Crystal record: Cd5CrNi2O8 (P4/mmm)

Cd5CrNi2O8 was built from Mg5CuNi2O8 (P4/mmm; itself a constructed crystal) by replacing Cu by Cr, then replacing Mg by Cd.

How was it computed?
The geometry is from r2SCAN (our DFT code, 500 eV cutoff) under symmetry constraints. Values from PBEsol (our DFT code) and the machine-learned potential SevenNet-0 follow a separate relaxation.

Computing times, on virtual CPUs of a shared AMD EPYC server
Method | k-points | One run
r2SCAN (our DFT code) | 8×8×4 | 2 min on 2 CPUs
r2SCAN (VASP) | 8×8×4 | not given
PBEsol (our DFT code) | 8×8×4 | 2.5 min on 1 CPU
r2SCAN (our DFT code, second run) | 8×8×4 | 65 s on 2 CPUs
HSE06 (our DFT code) | 8×8×4 | 2.1 min on 16 CPUs
HSEsol (our DFT code) | 5×5×2 | 72 s on 4 CPUs
SevenNet-0 | n/a | under 1 s on 1 CPU
One run is the wall time to compute the 16-atom cell from scratch, at fixed geometry with those k-points, plus any analysis of its bands, orbitals and charges, which differs between methods.

A machine-learned potential finds that this structure, once disturbed, distorts and gains at least 23 meV per atom. Bulk Cd5CrNi2O8 was computed with parallel spins. At its relaxed geometry under PBEsol, the lower of two antiparallel starts ends within 15 meV per magnetic atom, so the true order is left open.

Where are the atoms?
Tetragonal, P4/mmm (No. 123), with a = 4.422 Å, c = 9.817 Å
O 2e (0, 1/2, 1/2), 2f (0, 1/2, 0), 2g (0, 0, 0.198), 2h (1/2, 1/2, 0.285)
Cd 1c (1/2, 1/2, 0), 4i (0, 1/2, 0.263)
Ni 1b (0, 0, 1/2), 1d (1/2, 1/2, 1/2)
Cr 1a (0, 0, 0)

What does the calculation predict?
Method | Formation energy (eV/atom) | Spin moment per atom (μB) | Volume per atom (Å³) | Bulk modulus (GPa)
r2SCAN | −1.190 | 0.41 | 12.00 | n/a
PBEsol | −0.888 | 0.38 | 11.89 | 146
SevenNet-0 | n/a | n/a | 12.44 | 145

It has no band gap in r2SCAN, and the states at the Fermi level are mainly Ni d and Cr d. It has none in HSE06 either. PBEsol+DMFT in the program w2dynamics has no result, as its self-consistent loop didn't settle.

What is known of its stability?
At 0 K, PBEsol finds it unstable, with imaginary vibration at the zone centre (down to 147i cm⁻¹).